Relaxed structures: P-4m2 InGaSb2(100) [zincblende (110)] on P-43m Cu3TaSe4(110)

3 cells of InGaSb2(100) on 2 of Cu3TaSe4(110), with [011] along [1-10]; the film is strained by +3.2% and +1.6% in the plane and −1.2% along its normal. The learned potential PET-MAD placed the film on the substrate, for up to three pairs of terminations. DFT then relaxed up to 6 Å on each side of the interface, with the rest of the substrate held and the rest of the film rigid, and the same atoms of each slab alone.

The interface (30 Cu, 15 Ga, 15 In, 30 Sb, 40 Se and 10 Ta atoms), relaxed in r2SCAN+rVV10:
140
Lattice="0 7.947 0 -11.2388 0 0 0 0 56" pbc="T T F"
Se -6.952 4.203 7.34
Se -1.333 4.203 7.34
Cu -8.183 6.09 7.836
Cu -2.563 6.09 7.836
Se -9.832 2.013 9.289
Se -4.212 2.013 9.289
Ta -8.425 3.965 9.305
Ta -2.805 3.965 9.305
Cu -11.23 3.996 9.357
Cu -5.61 3.996 9.357
Se -9.85 6.023 9.451
Se -4.231 6.023 9.451
Se -7.018 0.001 11.329
Se -1.399 0.001 11.329
Cu -8.491 1.962 11.309
Cu -2.872 1.962 11.309
Se -7.035 3.929 11.32
Se -1.415 3.929 11.32
Cu -8.383 5.931 11.378
Cu -2.764 5.931 11.378
Ta -8.429 0 13.324
Cu -5.619 0 13.324
Ta -2.81 0 13.324
Cu 0 0 13.324
Se -9.842 1.998 13.324
Se -4.222 1.998 13.324
Se -9.842 5.949 13.324
Se -4.222 5.949 13.324
Se -7.017 0 15.322
Se -1.397 0 15.322
Cu -8.429 1.987 15.311
Cu -2.81 1.987 15.311
Se -7.017 3.973 15.3
Se -1.397 3.973 15.3
Cu -8.429 5.96 15.311
Cu -2.81 5.96 15.311
Se -9.842 1.976 17.298
Se -4.222 1.976 17.298
Ta -8.429 3.973 17.298
Cu -5.619 3.973 17.298
Ta -2.81 3.973 17.298
Cu 0 3.973 17.298
Se -9.842 5.971 17.298
Se -4.222 5.971 17.298
Se -7.017 0 19.274
Se -1.397 0 19.274
Cu -8.429 1.987 19.284
Cu -2.81 1.987 19.284
Se -7.017 3.973 19.295
Se -1.397 3.973 19.295
Cu -8.429 5.96 19.284
Cu -2.81 5.96 19.284
Ta -8.429 0 21.271
Cu -5.619 0 21.271
Ta -2.81 0 21.271
Cu 0 0 21.271
Se -9.842 1.998 21.271
Se -4.222 1.998 21.271
Se -9.842 5.949 21.271
Se -4.222 5.949 21.271
Cu -2.599 5.854 23.139
Cu -2.84 1.951 23.22
Se -1.279 3.815 23.215
Se -7.044 0.017 23.279
Cu -8.439 2.037 23.323
Se -7.108 4.08 23.258
Cu -8.542 5.995 23.293
Se -1.371 7.943 23.251
Se -4.395 2.108 25.078
Cu -5.507 4.271 25.058
Se -10.086 5.951 25.147
Ta -2.759 3.858 25.17
Se -3.852 6.056 25.185
Cu -11.171 3.738 25.259
Ta -8.364 4.18 25.382
Se -9.513 2.027 25.467
Se -6.664 5.382 26.888
Cu -2.417 5.769 27.037
Se -1.474 3.592 27.247
Cu -8.953 6.184 27.242
Sb -5.458 1.736 28.392
Sb -9.222 4.156 28.719
Sb -1.65 7.418 28.683
Ga -2.847 1.889 28.997
Ga -6.556 4.074 29.074
Ga -10.303 6.969 29.09
In -6.357 0.567 30.804
Sb -5.575 5.759 30.935
In -2.731 5.969 30.905
Sb -9.241 0.54 30.999
In -10.362 3.2 31.106
Sb -1.923 3.228 31.091
Sb -5.483 1.964 33.132
Ga -2.782 1.889 33.228
Ga -6.411 4.534 33.158
Sb -9.161 4.668 33.182
Ga -10.213 7.194 33.176
Sb -1.705 7.329 33.163
Sb -9.321 0.512 35.367
In -6.473 0.566 35.367
In -10.219 3.215 35.367
Sb -1.828 3.161 35.367
Sb -5.574 5.81 35.367
In -2.726 5.864 35.367
Ga -2.721 1.898 37.562
Sb -5.447 2.015 37.561
Ga -6.468 4.547 37.562
Sb -9.193 4.664 37.561
Ga -10.214 7.196 37.562
Sb -1.701 7.313 37.561
Sb -9.321 0.512 39.757
In -6.473 0.566 39.757
In -10.219 3.215 39.757
Sb -1.828 3.161 39.757
Sb -5.574 5.81 39.757
In -2.726 5.864 39.757
Ga -2.721 1.898 41.952
Sb -5.447 2.015 41.951
Ga -6.468 4.547 41.952
Sb -9.193 4.664 41.951
Ga -10.214 7.196 41.952
Sb -1.701 7.313 41.951
Sb -9.321 0.512 44.147
In -6.473 0.566 44.147
In -10.219 3.215 44.147
Sb -1.828 3.161 44.147
Sb -5.574 5.81 44.147
In -2.726 5.864 44.147
Sb -5.415 2.055 46.344
Sb -9.161 4.704 46.344
Sb -1.669 7.353 46.344
Ga -2.693 1.928 46.387
Ga -6.439 4.577 46.387
Ga -10.185 7.226 46.387
In -6.729 0.205 47.98
In -10.475 2.854 47.98
In -2.982 5.503 47.98
Sb -9.428 0.359 48.712
Sb -1.935 3.008 48.712
Sb -5.681 5.657 48.712

The strained slab of P-4m2 InGaSb2(100) [zincblende (110)] alone (15 Ga, 15 In and 30 Sb atoms), relaxed in r2SCAN+rVV10:
60
Lattice="0 7.947 0 -11.2388 0 0 0 0 33.6" pbc="T T F"
Sb -5.525 1.893 6.694
Sb -9.27 4.541 6.695
Sb -1.777 7.193 6.697
Ga -2.983 1.516 7.538
Ga -6.727 4.164 7.538
Ga -10.474 6.811 7.539
In -6.45 0.59 9.059
In -10.195 3.239 9.059
In -2.704 5.888 9.059
Sb -9.297 0.535 9.232
Sb -1.804 3.184 9.232
Sb -5.551 5.833 9.232
Sb -5.457 1.986 11.334
Sb -9.202 4.635 11.334
Sb -1.71 7.284 11.334
Ga -2.724 1.879 11.397
Ga -6.47 4.528 11.397
Ga -10.217 7.177 11.397
Sb -9.318 0.507 13.563
In -6.47 0.56 13.563
In -10.217 3.209 13.563
Sb -1.826 3.156 13.563
Sb -5.572 5.805 13.563
In -2.724 5.859 13.563
Ga -2.719 1.892 15.758
Sb -5.445 2.01 15.758
Ga -6.466 4.542 15.758
Sb -9.191 4.659 15.758
Ga -10.212 7.191 15.758
Sb -1.699 7.308 15.758
Sb -9.318 0.507 17.953
In -6.47 0.56 17.953
In -10.217 3.209 17.953
Sb -1.826 3.156 17.953
Sb -5.572 5.805 17.953
In -2.724 5.859 17.953
Ga -2.719 1.892 20.148
Sb -5.445 2.01 20.148
Ga -6.466 4.542 20.148
Sb -9.191 4.659 20.148
Ga -10.212 7.191 20.148
Sb -1.699 7.308 20.148
Sb -9.318 0.507 22.343
In -6.47 0.56 22.343
In -10.217 3.209 22.343
Sb -1.826 3.156 22.343
Sb -5.572 5.805 22.343
In -2.724 5.859 22.343
Sb -5.413 2.049 24.54
Sb -9.159 4.698 24.54
Sb -1.667 7.347 24.54
Ga -2.69 1.923 24.583
Ga -6.437 4.572 24.583
Ga -10.183 7.221 24.583
In -6.726 0.2 26.176
In -10.473 2.849 26.176
In -2.98 5.498 26.176
Sb -9.425 0.354 26.908
Sb -1.933 3.003 26.908
Sb -5.679 5.652 26.908

The interface (30 Cu, 15 Ga, 15 In, 30 Sb, 40 Se and 10 Ta atoms), relaxed in r2SCAN+rVV10:
140
Lattice="0 7.947 0 -11.2388 0 0 0 0 56" pbc="T T F"
Se -6.952 4.203 7.14
Se -1.333 4.203 7.14
Cu -8.183 6.09 7.636
Cu -2.563 6.09 7.636
Se -9.832 2.013 9.089
Se -4.212 2.013 9.089
Ta -8.425 3.965 9.105
Ta -2.805 3.965 9.105
Cu -11.23 3.996 9.157
Cu -5.61 3.996 9.157
Se -9.85 6.023 9.252
Se -4.231 6.023 9.252
Se -7.018 0.001 11.129
Se -1.399 0.001 11.129
Cu -8.491 1.962 11.109
Cu -2.872 1.962 11.109
Se -7.035 3.929 11.12
Se -1.415 3.929 11.12
Cu -8.383 5.931 11.178
Cu -2.764 5.931 11.178
Ta -8.429 0 13.124
Cu -5.619 0 13.124
Ta -2.81 0 13.124
Cu 0 0 13.124
Se -9.842 1.998 13.124
Se -4.222 1.998 13.124
Se -9.842 5.949 13.124
Se -4.222 5.949 13.124
Se -7.017 0 15.122
Se -1.397 0 15.122
Cu -8.429 1.987 15.111
Cu -2.81 1.987 15.111
Se -7.017 3.973 15.1
Se -1.397 3.973 15.1
Cu -8.429 5.96 15.111
Cu -2.81 5.96 15.111
Se -9.842 1.976 17.098
Se -4.222 1.976 17.098
Ta -8.429 3.973 17.098
Cu -5.619 3.973 17.098
Ta -2.81 3.973 17.098
Cu 0 3.973 17.098
Se -9.842 5.971 17.098
Se -4.222 5.971 17.098
Se -7.017 0 19.074
Se -1.397 0 19.074
Cu -8.429 1.987 19.085
Cu -2.81 1.987 19.085
Se -7.017 3.973 19.095
Se -1.397 3.973 19.095
Cu -8.429 5.96 19.085
Cu -2.81 5.96 19.085
Ta -8.429 0 21.071
Cu -5.619 0 21.071
Ta -2.81 0 21.071
Cu 0 0 21.071
Se -9.842 1.998 21.071
Se -4.222 1.998 21.071
Se -9.842 5.949 21.071
Se -4.222 5.949 21.071
Cu -2.87 1.934 23.049
Se -1.315 3.806 23.037
Se -7.069 4.077 22.965
Cu -2.638 5.858 22.988
Se -7.029 0.013 23.073
Cu -8.404 2.03 23.099
Cu -8.515 6.011 23.069
Se -1.381 7.932 23.055
Cu -5.497 4.232 24.819
Se -4.386 2.073 24.938
Se -10.073 5.922 24.943
Ta -2.752 3.833 25.021
Cu -11.15 3.713 25.055
Ta -8.331 4.151 25.063
Se -3.849 6.031 25.084
Se -9.464 2.021 25.271
Se -6.744 5.116 26.706
Cu -2.468 5.682 26.99
Se -1.414 3.552 27.053
Cu -9.065 5.828 27.101
Sb -5.653 1.489 28.553
Sb -9.42 4.098 28.909
Sb -1.84 7.163 28.868
In -2.891 1.848 28.994
In -6.611 4.022 29.231
In -10.318 6.894 29.217
Ga -6.383 0.578 30.94
Sb -9.152 0.779 30.987
Sb -5.474 5.94 30.97
Sb -1.825 3.386 31.09
Ga -2.766 5.934 31.062
Ga -10.392 3.275 31.225
Sb -5.643 1.786 33.229
In -6.466 4.525 33.209
In -10.242 7.221 33.188
In -2.813 1.881 33.266
Sb -9.337 4.505 33.309
Sb -1.86 7.143 33.264
Ga -6.514 0.561 35.44
Sb -9.24 0.678 35.439
Ga -10.261 3.21 35.44
Sb -1.747 3.327 35.439
Ga -2.768 5.859 35.44
Sb -5.494 5.976 35.439
Sb -5.621 1.824 37.634
In -2.773 1.878 37.635
Sb -9.367 4.473 37.634
In -6.519 4.527 37.635
Sb -1.875 7.122 37.634
In -10.265 7.176 37.635
Ga -6.514 0.561 39.83
Sb -9.24 0.678 39.829
Ga -10.261 3.21 39.83
Sb -1.747 3.327 39.829
Ga -2.768 5.859 39.83
Sb -5.494 5.976 39.829
Sb -5.621 1.824 42.024
In -2.773 1.878 42.025
Sb -9.367 4.473 42.024
In -6.519 4.527 42.025
Sb -1.875 7.122 42.024
In -10.265 7.176 42.025
Ga -6.514 0.561 44.22
Sb -9.24 0.678 44.219
Ga -10.261 3.21 44.22
Sb -1.747 3.327 44.219
Ga -2.768 5.859 44.22
Sb -5.494 5.976 44.219
Sb -5.584 1.875 46.364
Sb -9.33 4.524 46.364
Sb -1.838 7.173 46.364
In -2.731 1.931 46.507
In -6.478 4.58 46.507
In -10.224 7.229 46.507
Ga -6.756 0.211 48.047
Ga -10.502 2.86 48.047
Ga -3.009 5.509 48.047
Sb -9.307 0.576 48.875
Sb -1.814 3.225 48.875
Sb -5.56 5.874 48.875

The strained slab of P-4m2 InGaSb2(100) [zincblende (110)] alone (15 Ga, 15 In and 30 Sb atoms), relaxed in r2SCAN+rVV10:
60
Lattice="0 7.947 0 -11.2388 0 0 0 0 33.6" pbc="T T F"
Sb -5.736 1.655 6.719
Sb -9.483 4.304 6.719
Sb -1.99 6.953 6.719
In -3.025 1.515 7.431
In -6.772 4.164 7.431
In -10.518 6.813 7.43
Ga -6.487 0.598 9.043
Ga -10.233 3.246 9.042
Ga -2.74 5.896 9.042
Sb -9.212 0.715 9.059
Sb -1.72 3.364 9.06
Sb -5.465 6.013 9.06
Sb -5.623 1.812 11.272
In -2.766 1.882 11.257
Sb -9.37 4.461 11.272
In -6.512 4.532 11.257
Sb -1.877 7.11 11.272
In -10.258 7.181 11.257
Ga -6.515 0.56 13.461
Sb -9.241 0.677 13.46
Ga -10.261 3.209 13.461
Sb -1.748 3.326 13.46
Ga -2.769 5.858 13.461
Sb -5.494 5.975 13.46
Sb -5.621 1.823 15.655
In -2.773 1.877 15.655
Sb -9.368 4.472 15.655
In -6.52 4.526 15.655
Sb -1.875 7.121 15.655
In -10.266 7.175 15.655
Sb -9.241 0.677 17.85
Sb -1.748 3.326 17.85
Sb -5.494 5.975 17.85
Ga -6.515 0.56 17.851
Ga -10.261 3.209 17.851
Ga -2.769 5.858 17.851
Sb -5.621 1.823 20.045
In -2.773 1.877 20.045
Sb -9.368 4.472 20.045
In -6.52 4.526 20.045
Sb -1.875 7.121 20.045
In -10.266 7.175 20.045
Ga -6.515 0.56 22.241
Sb -9.241 0.677 22.24
Ga -10.261 3.209 22.241
Sb -1.748 3.326 22.24
Ga -2.769 5.858 22.241
Sb -5.494 5.975 22.24
Sb -5.585 1.874 24.385
Sb -9.331 4.523 24.385
Sb -1.839 7.172 24.385
In -2.732 1.93 24.528
In -6.478 4.58 24.528
In -10.224 7.228 24.528
Ga -6.756 0.21 26.068
Ga -10.502 2.859 26.068
Ga -3.01 5.508 26.068
Sb -9.307 0.575 26.896
Sb -1.815 3.224 26.896
Sb -5.561 5.873 26.896
